Cs2Sc2Bi2S (I4/mmm)

Cs2Sc2Bi2S was derived from Cs2Lu2Bi2S (I4/mmm; itself a constructed crystal) by replacing Lu by Sc.

Structure relaxed by r2SCAN in the program VASP. Also run on that structure: the hybrid HSE06 (VASP). Relaxed separately: PBEsol (VASP) and the machine-learned potential PET-MAD-S 1.6.

Computing times, on virtual CPUs of a shared Intel Xeon server
Method | k-points | One run
r2SCAN (VASP) | 8×8×8 | not given
r2SCAN (GPAW) | 8×8×8 | 26 min on 8 CPUs
PBEsol (VASP) | 8×8×8 | not given
HSE06 (VASP) | 6×6×6 | not given
PET-MAD-S 1.6 | n/a | under 1 s on 1 CPU
One run is the wall time to compute the 7-atom cell from scratch, at fixed geometry with those k-points, plus any analysis of its bands, orbitals and charges, which differs between methods. HSE06 (VASP) takes its exact exchange from every second k-point along each axis.

The formation energy's elemental references include the S8 molecule. HSE06 tends to make a metal's bands too wide and its moments too large, so a GGA is often nearer to measurement. The density of states is a broadened average over interpolated bands, and can be 20% or more from the value at the Fermi level itself.

Formation energy (eV/atom): r2SCAN gives −1.158, PBEsol gives −1.009, PET-MAD-S 1.6 gives −1.171
Volume per atom (Å³): r2SCAN gives 35.61, PBEsol gives 34.05, PET-MAD-S 1.6 gives 35.57
Bulk modulus (GPa): PET-MAD-S 1.6 gives 20
Density of states at E_F (states/eV per atom): r2SCAN gives 0.26, HSE06 gives 0.19, PBEsol gives 0.30

It has no band gap in r2SCAN, and the states at the Fermi level are mainly Bi p and Sc d. It has none in HSE06 either.

At 0 K, PET-MAD-S 1.6 finds it unstable, with imaginary vibration in a supercell of 28 atoms (down to 49i cm⁻¹).

The crystal is tetragonal, I4/mmm (No. 139), with a = 5.013 Å, c = 19.840 Å. Its sites are S 2a (0, 0, 0); Cs 4e (0, 0, 0.1793); Sc 4c (0, 1/2, 0); Bi 4e (0, 0, 0.4008).